Relaxed structures from a DFT study of NH2 adsorbed on Mo(110) precovered with 10.7 F per nm²

They can include metastable forms and reference structures, such as a clean host or a free molecule. Learned potentials proposed many of the starting structures, and made any amorphous part.

A slab (F12H2Mo64N), relaxed in rev-vdW-DF2 with the first 32 atoms held:
79
Lattice="10.9074 0 0 -3.6358 10.2836 0 0 0 22.5" pbc="T T F"
Mo 0 0 6
Mo 2.727 0 6
Mo 5.454 0 6
Mo 8.181 0 6
Mo -0.909 2.571 6
Mo 1.818 2.571 6
Mo 4.545 2.571 6
Mo 7.272 2.571 6
Mo -1.818 5.142 6
Mo 0.909 5.142 6
Mo 3.636 5.142 6
Mo 6.363 5.142 6
Mo -2.727 7.713 6
Mo 0 7.713 6
Mo 2.727 7.713 6
Mo 5.454 7.713 6
Mo 0.909 1.285 8.226
Mo 3.636 1.285 8.226
Mo 6.363 1.285 8.226
Mo 9.089 1.285 8.226
Mo 0 3.856 8.226
Mo 2.727 3.856 8.226
Mo 5.454 3.856 8.226
Mo 8.181 3.856 8.226
Mo -0.909 6.427 8.226
Mo 1.818 6.427 8.226
Mo 4.545 6.427 8.226
Mo 7.272 6.427 8.226
Mo -1.818 8.998 8.226
Mo 0.909 8.998 8.226
Mo 3.636 8.998 8.226
Mo 6.363 8.998 8.226
Mo 5.449 0.017 10.421
Mo 8.184 0.02 10.445
Mo -1.79 5.135 10.426
Mo 3.649 5.128 10.412
Mo -3.617 10.281 10.415
Mo -0.916 10.268 10.436
Mo 1.83 2.55 10.501
Mo 7.271 2.573 10.507
Mo 9.992 2.583 10.469
Mo 0.93 5.128 10.492
Mo 6.386 5.147 10.461
Mo 0.005 7.709 10.468
Mo 2.747 7.699 10.472
Mo 5.47 7.701 10.488
Mo 8.178 7.708 10.463
Mo 4.562 2.55 10.556
Mo 9.197 1.125 12.622
Mo 0.862 1.313 12.626
Mo 5.408 3.872 12.606
Mo 4.63 6.375 12.644
Mo -0.907 6.459 12.609
Mo -1.82 8.985 12.644
Mo 0.908 8.953 12.589
Mo 3.523 9.026 12.563
Mo 6.377 9.048 12.611
Mo 3.738 1.064 12.716
Mo -0.044 3.745 12.704
Mo 2.775 3.931 12.722
Mo 8.217 3.95 12.691
Mo 2.061 6.268 12.662
Mo 7.457 6.278 12.675
Mo 6.386 1.107 12.837
F 0.406 5.615 14.039
F 4.851 8.242 14
F 2.04 0.421 14.135
F 1.364 3.005 14.122
F 6.768 3.195 14.059
F 2.1 8.04 14.103
F -0.55 8.121 14.096
F 7.608 8.269 14.114
F 6.021 5.997 14.225
F 8.009 1.022 14.309
F 9.481 3.643 14.313
F 4.093 3.677 14.311
N 5.001 1.037 14.453
H 4.939 1.881 15.036
H 5.038 0.226 15.078

A slab (F12H2Mo64N), relaxed in rev-vdW-DF2 with the first 32 atoms held:
79
Lattice="10.9074 0 0 -3.6358 10.2836 0 0 0 22.5" pbc="T T F"
Mo 0 0 6
Mo 2.727 0 6
Mo 5.454 0 6
Mo 8.181 0 6
Mo -0.909 2.571 6
Mo 1.818 2.571 6
Mo 4.545 2.571 6
Mo 7.272 2.571 6
Mo -1.818 5.142 6
Mo 0.909 5.142 6
Mo 3.636 5.142 6
Mo 6.363 5.142 6
Mo -2.727 7.713 6
Mo 0 7.713 6
Mo 2.727 7.713 6
Mo 5.454 7.713 6
Mo 0.909 1.285 8.226
Mo 3.636 1.285 8.226
Mo 6.363 1.285 8.226
Mo 9.089 1.285 8.226
Mo 0 3.856 8.226
Mo 2.727 3.856 8.226
Mo 5.454 3.856 8.226
Mo 8.181 3.856 8.226
Mo -0.909 6.427 8.226
Mo 1.818 6.427 8.226
Mo 4.545 6.427 8.226
Mo 7.272 6.427 8.226
Mo -1.818 8.998 8.226
Mo 0.909 8.998 8.226
Mo 3.636 8.998 8.226
Mo 6.363 8.998 8.226
Mo 5.444 0.03 10.448
Mo 8.183 0.002 10.444
Mo 1.824 2.576 10.438
Mo 9.976 2.592 10.44
Mo 6.352 5.139 10.429
Mo 3.612 5.158 10.442
Mo 0.016 7.722 10.434
Mo 2.761 7.708 10.44
Mo -3.607 10.276 10.437
Mo 4.568 2.558 10.451
Mo 7.294 2.563 10.5
Mo -1.792 5.155 10.479
Mo 0.903 5.151 10.516
Mo 5.494 7.686 10.52
Mo 8.168 7.713 10.5
Mo -0.892 10.273 10.485
Mo 0.827 1.344 12.509
Mo 5.38 3.889 12.512
Mo 3.579 9.03 12.525
Mo 9.142 1.136 12.624
Mo 2.737 3.735 12.6
Mo 8.127 3.892 12.632
Mo -0.945 6.472 12.615
Mo 0.969 8.897 12.569
Mo 3.65 1.369 12.716
Mo 7.28 6.259 12.72
Mo 1.828 6.512 12.697
Mo -1.705 8.973 12.721
Mo 6.363 9.108 12.682
Mo 6.339 1.095 12.839
Mo 0 3.666 12.76
Mo 4.545 6.244 12.769
F 2.053 0.658 14.062
F 6.629 3.238 14.072
F 0.4 5.888 14.109
F 4.861 8.478 14.083
F 7.685 8.727 14.219
F 7.948 1.045 14.308
F 1.545 3.619 14.294
F 9.441 3.625 14.258
F 5.974 6.177 14.33
F -2.215 6.316 14.271
F 3.123 6.271 14.312
F -0.195 8.801 14.299
N 4.908 1.124 14.413
H 4.727 0.298 14.996
H 5.018 1.932 15.038

A slab (F12H2Mo64N), relaxed in rev-vdW-DF2 with the first 32 atoms held:
79
Lattice="10.9074 0 0 -3.6358 10.2836 0 0 0 22.5" pbc="T T F"
Mo 0 0 6
Mo 2.727 0 6
Mo 5.454 0 6
Mo 8.181 0 6
Mo -0.909 2.571 6
Mo 1.818 2.571 6
Mo 4.545 2.571 6
Mo 7.272 2.571 6
Mo -1.818 5.142 6
Mo 0.909 5.142 6
Mo 3.636 5.142 6
Mo 6.363 5.142 6
Mo -2.727 7.713 6
Mo 0 7.713 6
Mo 2.727 7.713 6
Mo 5.454 7.713 6
Mo 0.909 1.285 8.226
Mo 3.636 1.285 8.226
Mo 6.363 1.285 8.226
Mo 9.089 1.285 8.226
Mo 0 3.856 8.226
Mo 2.727 3.856 8.226
Mo 5.454 3.856 8.226
Mo 8.181 3.856 8.226
Mo -0.909 6.427 8.226
Mo 1.818 6.427 8.226
Mo 4.545 6.427 8.226
Mo 7.272 6.427 8.226
Mo -1.818 8.998 8.226
Mo 0.909 8.998 8.226
Mo 3.636 8.998 8.226
Mo 6.363 8.998 8.226
Mo -0.877 2.564 10.419
Mo 4.563 2.558 10.419
Mo 7.301 2.579 10.448
Mo -2.706 7.708 10.422
Mo 2.724 7.726 10.414
Mo 5.458 7.725 10.444
Mo 10.897 0.017 10.464
Mo 1.841 2.553 10.494
Mo 0.912 5.145 10.48
Mo 3.651 5.13 10.478
Mo 6.371 5.133 10.492
Mo 9.083 5.151 10.467
Mo 0 7.698 10.454
Mo -0.902 10.269 10.496
Mo 1.826 10.278 10.538
Mo 4.538 10.282 10.512
Mo 6.296 1.3 12.63
Mo 8.343 3.696 12.629
Mo -0.037 3.914 12.619
Mo 1.82 6.383 12.604
Mo 4.426 6.46 12.563
Mo 1.015 8.835 12.624
Mo 6.459 8.837 12.608
Mo -1.86 9.06 12.612
Mo 0.846 1.172 12.706
Mo 9.118 1.378 12.692
Mo 2.963 3.695 12.655
Mo 5.55 3.81 12.653
Mo -0.948 6.378 12.681
Mo 7.297 6.5 12.657
Mo 3.676 1.36 12.775
Mo 3.656 8.833 12.79
F 7.698 0.574 14.04
F 1.288 3.053 14.027
F 5.754 5.702 14.009
F 2.229 0.439 14.146
F 3.027 5.454 14.087
F 0.386 5.58 14.111
F -0.601 8.194 14.072
F 7.002 3.563 14.248
F 10.373 1.077 14.319
F 8.535 6.061 14.255
F 5.24 8.682 14.285
N 5.035 1.228 14.375
F 2.253 8.825 14.392
H 5.165 0.372 14.927
H 5.085 2.027 15.016

A slab (F12H2Mo64N), relaxed in rev-vdW-DF2 with the first 32 atoms held:
79
Lattice="10.9074 0 0 -3.6358 10.2836 0 0 0 22.5" pbc="T T F"
Mo 0 0 6
Mo 2.727 0 6
Mo 5.454 0 6
Mo 8.181 0 6
Mo -0.909 2.571 6
Mo 1.818 2.571 6
Mo 4.545 2.571 6
Mo 7.272 2.571 6
Mo -1.818 5.142 6
Mo 0.909 5.142 6
Mo 3.636 5.142 6
Mo 6.363 5.142 6
Mo -2.727 7.713 6
Mo 0 7.713 6
Mo 2.727 7.713 6
Mo 5.454 7.713 6
Mo 0.909 1.285 8.226
Mo 3.636 1.285 8.226
Mo 6.363 1.285 8.226
Mo 9.089 1.285 8.226
Mo 0 3.856 8.226
Mo 2.727 3.856 8.226
Mo 5.454 3.856 8.226
Mo 8.181 3.856 8.226
Mo -0.909 6.427 8.226
Mo 1.818 6.427 8.226
Mo 4.545 6.427 8.226
Mo 7.272 6.427 8.226
Mo -1.818 8.998 8.226
Mo 0.909 8.998 8.226
Mo 3.636 8.998 8.226
Mo 6.363 8.998 8.226
Mo -0.887 2.571 10.432
Mo 4.54 2.583 10.418
Mo 7.273 2.579 10.431
Mo -2.695 7.705 10.425
Mo 2.741 7.704 10.412
Mo 5.478 7.717 10.441
Mo 2.727 0.004 10.483
Mo 10.9 0.011 10.461
Mo 1.816 2.56 10.462
Mo 0.921 5.13 10.498
Mo 3.654 5.122 10.544
Mo 6.362 5.136 10.516
Mo -1.82 5.166 10.452
Mo 0.019 7.701 10.488
Mo 1.83 10.269 10.473
Mo 4.55 10.277 10.492
Mo 3.618 1.268 12.602
Mo 6.267 1.312 12.574
Mo 8.254 3.717 12.602
Mo -0.026 3.922 12.607
Mo 4.488 6.449 12.608
Mo 1.141 8.836 12.649
Mo 6.502 8.852 12.612
Mo -1.871 9.069 12.616
Mo 0.843 1.215 12.692
Mo 9.102 1.346 12.665
Mo 2.843 3.676 12.676
Mo -0.98 6.304 12.711
Mo 1.837 6.506 12.709
Mo 7.291 6.503 12.684
Mo 3.743 8.931 12.655
Mo 5.541 3.668 12.837
F -0.525 8.205 14.009
F 4.849 0.334 14.065
F 2.2 0.446 14.12
F 7.574 0.649 14.08
F 1.221 3.064 14.085
F 0.437 5.615 14.141
F 5.838 5.853 14.104
F 3.154 6.117 14.246
F 5.185 8.739 14.244
F 10.344 1.008 14.287
F 8.553 6.276 14.332
F 4.114 3.619 14.385
N 7.09 3.555 14.383
H 7.22 2.713 14.95
H 7.019 4.351 15.028

A slab (F12Mo64), relaxed in rev-vdW-DF2 with the first 32 atoms held:
76
Lattice="10.9074 0 0 -3.6358 10.2836 0 0 0 22.5" pbc="T T F"
Mo 0 0 6
Mo 2.727 0 6
Mo 5.454 0 6
Mo 8.181 0 6
Mo -0.909 2.571 6
Mo 1.818 2.571 6
Mo 4.545 2.571 6
Mo 7.272 2.571 6
Mo -1.818 5.142 6
Mo 0.909 5.142 6
Mo 3.636 5.142 6
Mo 6.363 5.142 6
Mo -2.727 7.713 6
Mo 0 7.713 6
Mo 2.727 7.713 6
Mo 5.454 7.713 6
Mo 0.909 1.285 8.226
Mo 3.636 1.285 8.226
Mo 6.363 1.285 8.226
Mo 9.089 1.285 8.226
Mo 0 3.856 8.226
Mo 2.727 3.856 8.226
Mo 5.454 3.856 8.226
Mo 8.181 3.856 8.226
Mo -0.909 6.427 8.226
Mo 1.818 6.427 8.226
Mo 4.545 6.427 8.226
Mo 7.272 6.427 8.226
Mo -1.818 8.998 8.226
Mo 0.909 8.998 8.226
Mo 3.636 8.998 8.226
Mo 6.363 8.998 8.226
Mo 8.197 0.003 10.447
Mo -1.792 5.132 10.422
Mo 3.641 5.138 10.414
Mo 6.38 5.144 10.448
Mo -3.61 10.273 10.423
Mo 1.824 10.28 10.414
Mo 2.746 0.001 10.489
Mo -0.911 2.585 10.466
Mo 1.824 2.57 10.493
Mo 4.559 2.558 10.502
Mo 7.274 2.559 10.494
Mo 0.928 5.143 10.49
Mo -2.729 7.727 10.467
Mo 0.005 7.712 10.491
Mo 2.741 7.7 10.502
Mo 5.456 7.701 10.495
Mo 9.233 1.12 12.616
Mo 0.864 1.343 12.624
Mo 5.375 3.851 12.573
Mo 7.416 6.26 12.617
Mo -0.953 6.488 12.623
Mo 3.555 8.994 12.573
Mo 3.854 1.125 12.666
Mo 6.461 1.185 12.694
Mo -0.059 3.773 12.694
Mo 2.741 3.89 12.665
Mo 8.209 3.911 12.677
Mo 2.036 6.268 12.667
Mo 4.64 6.325 12.695
Mo -1.876 8.916 12.697
Mo 0.919 9.028 12.665
Mo 6.39 9.055 12.679
F 2.186 0.488 14.046
F 6.689 3.1 14.031
F 0.37 5.63 14.043
F 4.875 8.244 14.029
F 3.97 2.949 14.11
F 1.315 3.005 14.11
F -0.505 8.149 14.117
F 2.157 8.101 14.109
F 7.933 0.951 14.258
F 9.457 3.59 14.301
F 6.113 6.095 14.257
F 7.637 8.736 14.302
